Relaxed surfaces of Pb7SnTe8 (Fm-3m)

Miller indices refer to the conventional cell with roughly a = 13.1 Å. A slab's termination, or an adsorbate's site, needn't be the most stable one. Unless it was free, the lattice is the bulk crystal's, which may come from another functional.

A (100) slab with O added as an adsorbate (1 O, 14 Pb, 2 Sn and 16 Te atoms), relaxed in r2SCAN+rVV10 with the first 16 atoms held:
33
Lattice="9.1523 0 0 0 9.1523 0 0 0 24.1622" pbc="T T F"
Te 4.576 0 6.071
Te 0 4.576 6.071
Te 4.576 4.576 6.103
Te 0 0 6.178
Pb 2.288 2.288 6.184
Pb 6.864 2.288 6.184
Pb 2.288 6.864 6.184
Pb 6.864 6.864 6.184
Sn 0 0 9.231
Pb 4.576 0 9.231
Te 2.264 2.264 9.231
Te 6.889 2.264 9.231
Pb 0 4.576 9.231
Pb 4.576 4.576 9.231
Te 2.264 6.889 9.231
Te 6.889 6.889 9.231
Te 9.147 9.074 12.289
Te 4.567 0.226 12.598
Te 9.143 4.766 12.602
Te 4.566 4.524 12.667
Pb 2.393 6.996 12.685
Pb 6.749 6.997 12.684
Pb 2.11 2.388 12.984
Pb 7.03 2.386 12.999
O 9.115 1.044 13.977
Pb 4.567 0.159 15.635
Sn 4.563 4.738 15.637
Pb 9.145 4.794 15.648
Te 6.949 7.248 15.723
Te 2.171 7.258 15.723
Te 2.403 2.702 16.024
Te 6.718 2.709 16.039
Pb 9.134 0.304 16.102

A (100) slab with O added as an adsorbate (1 O, 14 Pb, 2 Sn and 16 Te atoms), relaxed in r2SCAN+rVV10 with the first 16 atoms held:
33
Lattice="9.1523 0 0 0 9.1523 0 0 0 24.1622" pbc="T T F"
Te 4.576 0 6.071
Te 0 4.576 6.071
Te 4.576 4.576 6.103
Te 0 0 6.178
Pb 2.288 2.288 6.184
Pb 6.864 2.288 6.184
Pb 2.288 6.864 6.184
Pb 6.864 6.864 6.184
Sn 0 0 9.231
Pb 4.576 0 9.231
Te 2.264 2.264 9.231
Te 6.889 2.264 9.231
Pb 0 4.576 9.231
Pb 4.576 4.576 9.231
Te 2.264 6.889 9.231
Te 6.889 6.889 9.231
Te 9.053 0.006 12.457
Te 4.68 9.151 12.508
Te 0.1 4.574 12.619
Pb 2.264 2.069 12.711
Pb 6.848 2.411 12.71
Te 4.478 4.589 12.681
Pb 6.85 6.696 12.685
Pb 2.274 6.976 12.666
Pb 4.857 0.047 15.543
Pb 8.796 0.034 15.491
O 2.385 3.808 15.695
Pb 0.161 4.738 15.659
Sn 4.238 4.832 15.671
Te 6.856 2.424 15.767
Te 6.9 6.809 15.786
Te 2.307 7.159 15.758
Te 2.275 1.82 15.861

A (100) slab with O added as an adsorbate (1 O, 14 Pb, 2 Sn and 16 Te atoms), relaxed in r2SCAN+rVV10 with the first 16 atoms held:
33
Lattice="9.1523 0 0 0 9.1523 0 0 0 24.1622" pbc="T T F"
Te 4.576 0 6.071
Te 0 4.576 6.071
Te 4.576 4.576 6.103
Te 0 0 6.178
Pb 2.288 2.288 6.184
Pb 6.864 2.288 6.184
Pb 2.288 6.864 6.184
Pb 6.864 6.864 6.184
Sn 0 0 9.231
Pb 4.576 0 9.231
Te 2.264 2.264 9.231
Te 6.889 2.264 9.231
Pb 0 4.576 9.231
Pb 4.576 4.576 9.231
Te 2.264 6.889 9.231
Te 6.889 6.889 9.231
Te 0.026 4.611 12.503
Te 9.149 9.07 12.484
Te 4.598 0.023 12.62
Pb 7.027 2.275 12.615
Pb 2.286 2.259 12.744
Te 4.578 4.494 12.742
Pb 6.857 6.845 12.716
Pb 2.353 6.853 12.69
O 7.78 2.29 14.847
Pb 9.101 0.15 15.539
Pb 9.087 4.388 15.556
Sn 4.514 4.708 15.681
Te 2.025 6.874 15.75
Pb 4.469 9.01 15.651
Te 2.229 2.252 15.825
Te 6.725 6.773 15.783
Te 6.438 2.377 16.333

A (100) slab with O added as an adsorbate (1 O, 14 Pb, 2 Sn and 16 Te atoms), relaxed in r2SCAN+rVV10 with the first 16 atoms held:
33
Lattice="9.1523 0 0 0 9.1523 0 0 0 24.1622" pbc="T T F"
Pb 4.576 0 6.139
Te 2.312 2.312 6.059
Te 6.84 2.312 6.059
Pb 0 4.576 6.139
Te 2.312 6.84 6.059
Te 6.84 6.84 6.059
Pb 0 0 6.182
Sn 4.576 4.576 6.192
Te 0 0 9.231
Te 4.576 0 9.196
Pb 2.288 2.288 9.196
Pb 6.864 2.288 9.196
Te 0 4.576 9.196
Te 4.576 4.576 9.161
Pb 2.288 6.864 9.196
Pb 6.864 6.864 9.196
Te 2.378 6.892 12.494
Te 6.779 6.884 12.485
Te 2.153 2.261 12.606
Te 7.005 2.27 12.603
Pb 4.58 0.155 12.652
Pb 4.574 4.459 12.66
Pb 0.002 4.765 12.665
Sn 0 9.049 12.663
Pb 2.597 6.799 15.522
Pb 6.54 6.796 15.513
Te 9.149 8.82 15.628
Pb 2.077 2.056 15.654
Pb 7.081 2.083 15.652
Te 4.566 4.399 15.723
Te 4.597 0.027 15.79
Te 0.003 5.041 15.835
O 0.022 3.065 15.989

A (100) slab (14 Pb, 2 Sn and 16 Te atoms), relaxed in r2SCAN+rVV10 with the first 16 atoms held:
32
Lattice="9.1523 0 0 0 9.1523 0 0 0 24.1622" pbc="T T F"
Te 4.576 0 6.071
Te 0 4.576 6.071
Te 4.576 4.576 6.103
Te 0 0 6.178
Pb 2.288 2.288 6.184
Pb 6.864 2.288 6.184
Pb 2.288 6.864 6.184
Pb 6.864 6.864 6.184
Sn 0 0 9.231
Pb 4.576 0 9.231
Te 2.264 2.264 9.231
Te 6.889 2.264 9.231
Pb 0 4.576 9.231
Pb 4.576 4.576 9.231
Te 2.264 6.889 9.231
Te 6.889 6.889 9.231
Te 4.563 0.003 12.563
Te 9.134 0 12.551
Te 4.56 4.577 12.617
Te 9.141 4.581 12.565
Pb 2.307 2.283 12.711
Pb 6.893 2.279 12.702
Pb 2.308 6.863 12.712
Pb 6.893 6.868 12.699
Pb 0.125 0.001 15.587
Pb 0.103 4.551 15.604
Sn 4.726 4.576 15.565
Pb 4.659 9.127 15.601
Te 2.29 2.29 15.787
Te 6.813 2.334 15.78
Te 6.817 6.819 15.78
Te 2.283 6.866 15.788

A (100) slab with S added as an adsorbate (14 Pb, 1 S, 2 Sn and 16 Te atoms), relaxed in r2SCAN+rVV10 with the first 16 atoms held:
33
Lattice="9.1523 0 0 0 9.1523 0 0 0 24.1622" pbc="T T F"
Te 4.576 0 6.071
Te 0 4.576 6.071
Te 4.576 4.576 6.103
Te 0 0 6.178
Pb 2.288 2.288 6.184
Pb 6.864 2.288 6.184
Pb 2.288 6.864 6.184
Pb 6.864 6.864 6.184
Sn 0 0 9.231
Pb 4.576 0 9.231
Te 2.264 2.264 9.231
Te 6.889 2.264 9.231
Pb 0 4.576 9.231
Pb 4.576 4.576 9.231
Te 2.264 6.889 9.231
Te 6.889 6.889 9.231
Pb 2.285 7.05 12.394
Te 0.006 9.136 12.517
Te 4.579 9.141 12.521
Te 0.002 4.562 12.624
Pb 2.293 2.328 12.689
Pb 6.868 2.321 12.674
Te 4.591 4.554 12.691
Pb 6.87 6.931 12.742
Te 2.332 6.517 15.572
Te 2.3 2.297 15.734
Sn 4.83 4.506 15.653
Pb 8.949 4.468 15.674
Pb 0.235 9.123 15.736
Te 6.855 2.087 15.789
Te 6.83 6.793 15.822
Pb 4.351 9.1 15.779
S 2.314 7.928 17.529

A (100) slab with S added as an adsorbate (14 Pb, 1 S, 2 Sn and 16 Te atoms), relaxed in r2SCAN+rVV10 with the first 16 atoms held:
33
Lattice="9.1523 0 0 0 9.1523 0 0 0 24.1622" pbc="T T F"
Pb 4.576 0 6.139
Te 2.312 2.312 6.059
Te 6.84 2.312 6.059
Pb 0 4.576 6.139
Te 2.312 6.84 6.059
Te 6.84 6.84 6.059
Pb 0 0 6.182
Sn 4.576 4.576 6.192
Te 0 0 9.231
Te 4.576 0 9.196
Pb 2.288 2.288 9.196
Pb 6.864 2.288 9.196
Te 0 4.576 9.196
Te 4.576 4.576 9.161
Pb 2.288 6.864 9.196
Pb 6.864 6.864 9.196
Pb 4.405 0.003 12.344
Te 2.3 2.278 12.509
Te 2.301 6.875 12.514
Te 6.936 2.247 12.608
Pb 9.141 4.577 12.622
Te 6.934 6.906 12.611
Sn 9.112 -0.001 12.68
Pb 4.509 4.574 12.718
Te 0.03 0.001 15.626
Te 4.916 0.002 15.561
Pb 7.025 2.498 15.64
Pb 7.028 6.652 15.644
Pb 2.401 2.078 15.735
Pb 2.4 7.073 15.732
Te 0.262 4.579 15.764
Te 4.64 4.577 15.786
S 3.52 0.012 17.531

A (100) slab with S added as an adsorbate (14 Pb, 1 S, 2 Sn and 16 Te atoms), relaxed in r2SCAN+rVV10 with the first 16 atoms held:
33
Lattice="9.1523 0 0 0 9.1523 0 0 0 24.1622" pbc="T T F"
Te 4.576 0 6.071
Te 0 4.576 6.071
Te 4.576 4.576 6.103
Te 0 0 6.178
Pb 2.288 2.288 6.184
Pb 6.864 2.288 6.184
Pb 2.288 6.864 6.184
Pb 6.864 6.864 6.184
Sn 0 0 9.231
Pb 4.576 0 9.231
Te 2.264 2.264 9.231
Te 6.889 2.264 9.231
Pb 0 4.576 9.231
Pb 4.576 4.576 9.231
Te 2.264 6.889 9.231
Te 6.889 6.889 9.231
Pb 6.766 2.395 12.367
Te 4.582 4.572 12.453
Te 0.043 4.522 12.604
Pb 2.288 6.875 12.648
Te 0.007 9.148 12.628
Te 4.634 9.111 12.602
Pb 2.35 2.265 12.756
Pb 6.89 6.806 12.755
Te 7.008 2.159 15.653
Pb 0.119 4.506 15.652
Pb 0.27 8.905 15.674
Pb 4.667 9.054 15.652
Te 2.395 2.254 15.809
Te 2.434 6.735 15.759
Te 6.917 6.778 15.811
Sn 4.837 4.332 15.852
S 6.122 3.045 17.72

A (100) slab with S added as an adsorbate (14 Pb, 1 S, 2 Sn and 16 Te atoms), relaxed in r2SCAN+rVV10 with the first 16 atoms held:
33
Lattice="9.1523 0 0 0 9.1523 0 0 0 24.1622" pbc="T T F"
Te 4.576 0 6.071
Te 0 4.576 6.071
Te 4.576 4.576 6.103
Te 0 0 6.178
Pb 2.288 2.288 6.184
Pb 6.864 2.288 6.184
Pb 2.288 6.864 6.184
Pb 6.864 6.864 6.184
Sn 0 0 9.231
Pb 4.576 0 9.231
Te 2.264 2.264 9.231
Te 6.889 2.264 9.231
Pb 0 4.576 9.231
Pb 4.576 4.576 9.231
Te 2.264 6.889 9.231
Te 6.889 6.889 9.231
Pb 7.038 2.277 12.368
Te 9.148 0.003 12.514
Te 9.128 4.579 12.524
Te 4.562 0.007 12.625
Pb 2.305 6.856 12.63
Pb 2.288 2.28 12.693
Te 4.562 4.58 12.68
Pb 6.896 6.856 12.791
Te 6.537 2.278 15.564
Sn 4.316 4.725 15.632
Pb 8.949 0.163 15.736
Te 2.299 2.326 15.743
Pb 4.406 8.908 15.673
Pb 9.009 4.305 15.806
Te 2.08 6.812 15.754
Te 6.813 6.858 15.859
S 7.89 2.277 17.567
